Relaxed point defects in YMn6Ge6 (P6/mmm)

Each is one defect in a periodic cell, named by the atoms that it adds and removes. Nearby atoms may have rearranged, and its site needn't be the most stable one. Unless it was free, the lattice is the bulk crystal's, which may come from another functional.

One Y vacancy (Ge48Mn48Y7), relaxed in r2SCAN:
103
Lattice="5.183 -8.9772 0 -10.366 0 0 0 0 -16.2893" pbc="T T T"
Mn -1.3 -6.736 -14.255
Mn 1.3 -6.736 -14.255
Mn -5.183 -4.494 -14.255
Mn 0 -4.483 -14.255
Mn -6.483 -2.242 -14.255
Mn -3.882 -2.242 -14.255
Mn -3.885 -6.729 -14.232
Mn 3.885 -6.729 -14.232
Mn -1.298 -2.248 -14.232
Mn 1.298 -2.248 -14.232
Mn -7.77 0 -14.232
Mn -2.596 0 -14.232
Ge 0 0 -13.76
Ge -2.591 -4.489 -13.489
Ge 2.591 -4.489 -13.489
Ge -5.183 0 -13.489
Ge -2.594 -7.482 -12.226
Ge 2.594 -7.482 -12.226
Ge -5.183 -5.988 -12.226
Ge 0 -5.985 -12.231
Ge -5.183 -2.992 -12.231
Ge 0 -2.99 -12.226
Ge -7.777 -1.495 -12.226
Ge -2.589 -1.495 -12.226
Ge -2.591 -4.489 -10.957
Ge 2.591 -4.489 -10.957
Ge -5.183 0 -10.957
Ge 0 0 -11.022
Mn -3.889 -6.736 -10.201
Mn -1.296 -6.733 -10.201
Mn 1.296 -6.733 -10.201
Mn 3.889 -6.736 -10.201
Mn -5.183 -4.488 -10.201
Mn 0 -4.489 -10.201
Mn -6.479 -2.244 -10.201
Mn -3.887 -2.244 -10.201
Mn -1.294 -2.241 -10.201
Mn 1.294 -2.241 -10.201
Mn -7.778 0 -10.201
Mn -2.588 0 -10.201
Ge -2.591 -7.481 -8.145
Ge 2.591 -7.481 -8.145
Ge -5.183 -5.984 -8.145
Ge 0 -5.985 -8.145
Y -2.591 -4.489 -8.145
Y 2.591 -4.489 -8.145
Ge -5.183 -2.992 -8.145
Ge 0 -2.993 -8.145
Ge -7.774 -1.496 -8.145
Ge -2.592 -1.496 -8.145
Y -5.183 0 -8.145
Y 0 0 -8.145
Mn -3.889 -6.736 -6.089
Mn -1.296 -6.733 -6.089
Mn 1.296 -6.733 -6.089
Mn 3.889 -6.736 -6.089
Mn -5.183 -4.489 -6.089
Mn 0 -4.489 -6.089
Mn -6.479 -2.244 -6.089
Mn -3.887 -2.244 -6.089
Mn -1.294 -2.241 -6.089
Mn 1.294 -2.241 -6.089
Mn -7.778 0 -6.089
Mn -2.588 0 -6.089
Ge -2.591 -4.489 -5.332
Ge 2.591 -4.489 -5.332
Ge -5.183 0 -5.332
Ge 0 0 -5.268
Ge -2.594 -7.482 -4.064
Ge 2.594 -7.482 -4.064
Ge -5.183 -5.987 -4.064
Ge 0 -5.985 -4.058
Ge -5.183 -2.992 -4.058
Ge 0 -2.99 -4.064
Ge -7.777 -1.495 -4.064
Ge -2.589 -1.495 -4.064
Ge -2.591 -4.489 -2.8
Ge 2.591 -4.489 -2.8
Ge -5.183 0 -2.8
Ge 0 0 -2.528
Mn -3.885 -6.729 -2.058
Mn 3.885 -6.729 -2.058
Mn -1.298 -2.248 -2.058
Mn 1.298 -2.248 -2.058
Mn -7.77 0 -2.058
Mn -2.596 0 -2.058
Mn -1.301 -6.736 -2.034
Mn 1.301 -6.736 -2.034
Mn -5.183 -4.494 -2.034
Mn 0 -4.483 -2.034
Mn -6.484 -2.242 -2.034
Mn -3.882 -2.242 -2.034
Ge -2.682 -7.533 0
Ge 2.682 -7.533 0
Ge -5.183 -6.09 0
Ge 0 -5.985 0
Y -2.591 -4.489 0
Y 2.591 -4.489 0
Ge -5.183 -2.992 0
Ge 0 -2.888 0
Ge -7.865 -1.444 0
Ge -2.501 -1.444 0
Y -5.183 0 0

One Mn vacancy (Ge48Mn47Y8, net moment 0.3 μB), relaxed in r2SCAN:
103
Lattice="5.183 -8.9772 0 -10.366 0 0 0 0 -16.2893" pbc="T T T"
Mn -5.183 -4.489 -14.259
Mn 0 -4.489 -14.259
Mn -3.895 -6.821 -14.226
Mn -1.288 -6.821 -14.226
Mn 1.308 -6.731 -14.242
Mn 3.875 -6.731 -14.242
Mn -9.078 -2.156 -14.226
Mn -6.471 -2.156 -14.226
Mn -3.875 -2.246 -14.242
Mn -1.308 -2.246 -14.242
Mn -2.591 0 -14.234
Ge -7.774 -4.477 -13.482
Ge -2.591 -4.5 -13.482
Ge -5.074 0 -13.477
Ge -0.109 0 -13.477
Ge -2.591 -7.528 -12.201
Ge 2.591 -7.486 -12.215
Ge -5.199 -5.974 -12.212
Ge 0.016 -5.974 -12.212
Ge -5.167 -3.003 -12.212
Ge -0.016 -3.003 -12.212
Ge -2.591 -1.492 -12.215
Ge -7.774 -1.449 -12.201
Ge -7.774 -4.47 -10.956
Ge -2.591 -4.507 -10.956
Ge -5.175 0 -10.958
Ge -0.008 0 -10.958
Mn -3.89 -6.733 -10.195
Mn -1.293 -6.733 -10.195
Mn 1.3 -6.727 -10.19
Mn 3.883 -6.727 -10.19
Mn -5.183 -4.489 -10.188
Mn 0 -4.489 -10.188
Mn -6.476 -2.244 -10.195
Mn -3.883 -2.25 -10.19
Mn -1.3 -2.25 -10.19
Mn 1.293 -2.244 -10.195
Mn -7.774 0 -10.219
Mn -2.591 0 -10.188
Ge -2.591 -7.492 -8.158
Ge -7.774 -1.485 -8.158
Y -5.179 0 -8.15
Y -0.004 0 -8.15
Ge 2.591 -7.48 -8.144
Ge -5.186 -5.982 -8.143
Ge 0.003 -5.982 -8.143
Y -2.591 -4.49 -8.146
Y 2.591 -4.487 -8.146
Ge -5.18 -2.995 -8.143
Ge -0.003 -2.995 -8.143
Ge -2.591 -1.497 -8.144
Mn -3.886 -6.736 -6.1
Mn -1.297 -6.736 -6.1
Mn 1.296 -6.732 -6.094
Mn 3.887 -6.732 -6.094
Mn -5.183 -4.489 -6.09
Mn 0 -4.489 -6.09
Mn -9.069 -2.241 -6.1
Mn -6.48 -2.241 -6.1
Mn -3.887 -2.245 -6.094
Mn -1.296 -2.245 -6.094
Mn -7.774 0 -6.098
Mn -2.591 0 -6.099
Ge -2.591 -4.49 -5.337
Ge 2.591 -4.487 -5.337
Ge -5.183 0 -5.339
Ge 0 0 -5.339
Ge -2.591 -7.493 -4.072
Ge 2.591 -7.484 -4.074
Ge -5.184 -5.988 -4.072
Ge 0.001 -5.988 -4.072
Ge -5.182 -2.989 -4.072
Ge -0.001 -2.989 -4.072
Ge -7.774 -1.484 -4.072
Ge -2.591 -1.493 -4.074
Ge -2.591 -4.483 -2.809
Ge 2.591 -4.494 -2.809
Ge -5.182 0 -2.811
Ge -0.001 0 -2.811
Mn -3.884 -6.725 -2.057
Mn -1.299 -6.725 -2.057
Mn -5.183 -4.489 -2.05
Mn 0 -4.489 -2.05
Mn -6.482 -2.252 -2.057
Mn 1.299 -2.252 -2.057
Mn -2.591 0 -2.052
Mn 1.297 -6.737 -2.049
Mn 3.886 -6.737 -2.049
Mn -3.886 -2.24 -2.049
Mn -1.297 -2.24 -2.049
Mn -7.774 0 -2.028
Ge -2.591 -7.492 -0.018
Ge 2.591 -7.49 0.001
Ge -5.181 -5.997 -0.003
Ge -0.002 -5.997 -0.003
Y -2.591 -4.484 0
Y 2.591 -4.494 0
Ge -5.185 -2.98 -0.003
Ge 0.002 -2.98 -0.003
Ge -7.774 -1.485 -0.018
Ge -2.591 -1.487 0.001
Y -5.179 0 -0.004
Y -0.004 0 -0.004

One Ge vacancy (Ge47Mn48Y8, net moment 2.6 μB), relaxed in r2SCAN:
103
Lattice="5.183 -8.9772 0 -10.366 0 0 0 0 -16.2893" pbc="T T T"
Y -5.183 -8.974 -16.277
Ge -5.183 -5.985 -16.265
Y -7.771 -4.49 -16.277
Y -2.595 -4.49 -16.277
Mn -3.886 -6.734 -14.195
Mn -1.284 -6.74 -14.248
Mn 1.284 -6.74 -14.248
Mn 3.886 -6.734 -14.195
Mn -5.183 -4.487 -14.195
Mn 0 -4.491 -14.24
Mn -9.068 -2.243 -14.24
Mn -6.478 -2.231 -14.248
Mn -3.888 -2.231 -14.248
Mn -1.298 -2.243 -14.24
Mn -7.762 -0.006 -14.248
Mn -2.604 -0.006 -14.248
Ge -5.183 -8.968 -13.468
Ge -7.766 -4.493 -13.468
Ge -2.6 -4.493 -13.468
Ge -5.183 0 -13.48
Ge -2.595 -7.479 -12.217
Ge 2.595 -7.479 -12.217
Ge 0 -5.989 -12.217
Ge -5.183 -2.997 -12.217
Ge 0 -2.992 -12.217
Ge -7.771 -1.494 -12.217
Ge -2.595 -1.494 -12.217
Ge -5.183 -8.968 -10.965
Ge -7.766 -4.493 -10.965
Ge -2.6 -4.493 -10.965
Ge -5.183 0 -10.953
Mn -3.886 -6.734 -10.239
Mn -1.284 -6.74 -10.186
Mn 1.284 -6.74 -10.186
Mn 3.886 -6.734 -10.239
Mn -5.183 -4.487 -10.239
Mn 0 -4.491 -10.193
Mn -9.068 -2.243 -10.193
Mn -6.478 -2.231 -10.186
Mn -3.888 -2.231 -10.186
Mn -1.298 -2.243 -10.193
Mn -7.762 -0.006 -10.186
Mn -2.604 -0.006 -10.186
Y -5.183 -8.974 -8.157
Ge -5.183 -5.985 -8.169
Y -7.771 -4.49 -8.157
Y -2.595 -4.49 -8.157
Ge -2.585 -7.485 -8.142
Ge 2.585 -7.485 -8.142
Ge 0 -5.98 -8.139
Ge -5.183 -2.985 -8.142
Ge 0 -2.992 -8.144
Ge -7.778 -1.499 -8.139
Ge -2.587 -1.499 -8.139
Y -5.183 0 -8.142
Mn -6.478 -6.732 -6.106
Mn -3.888 -6.732 -6.106
Mn -1.295 -6.733 -6.09
Mn 1.295 -6.733 -6.09
Mn -5.183 -4.49 -6.106
Mn 0 -4.486 -6.095
Mn -6.479 -2.244 -6.09
Mn -3.887 -2.244 -6.09
Mn -1.294 -2.245 -6.095
Mn 1.294 -2.245 -6.095
Mn -7.774 0 -6.09
Mn -2.592 0 -6.09
Ge -2.592 -4.489 -5.341
Ge 2.592 -4.489 -5.341
Ge -5.183 0 -5.334
Ge 0 0 -5.341
Ge -2.602 -7.475 -4.072
Ge 2.602 -7.475 -4.072
Ge -5.183 -5.985 -4.072
Ge 0 -5.976 -4.072
Ge -5.183 -3.004 -4.072
Ge 0 -2.992 -4.072
Ge -7.782 -1.5 -4.072
Ge -2.584 -1.5 -4.072
Ge -2.592 -4.489 -2.804
Ge 2.592 -4.489 -2.804
Ge -5.183 0 -2.811
Ge 0 0 -2.804
Mn -1.295 -6.733 -2.055
Mn 1.295 -6.733 -2.055
Mn -6.479 -2.244 -2.055
Mn -3.887 -2.244 -2.055
Mn -7.774 0 -2.055
Mn -2.592 0 -2.055
Mn -6.478 -6.732 -2.038
Mn -3.888 -6.732 -2.038
Mn -5.183 -4.49 -2.038
Mn 0 -4.486 -2.049
Mn -1.294 -2.245 -2.049
Mn 1.294 -2.245 -2.049
Ge -2.585 -7.485 -0.003
Ge 2.585 -7.485 -0.003
Ge 0 -5.98 -0.006
Ge -5.183 -2.985 -0.003
Ge 0 -2.992 0
Ge -7.778 -1.499 -0.006
Ge -2.587 -1.499 -0.006
Y -5.183 0 -0.002
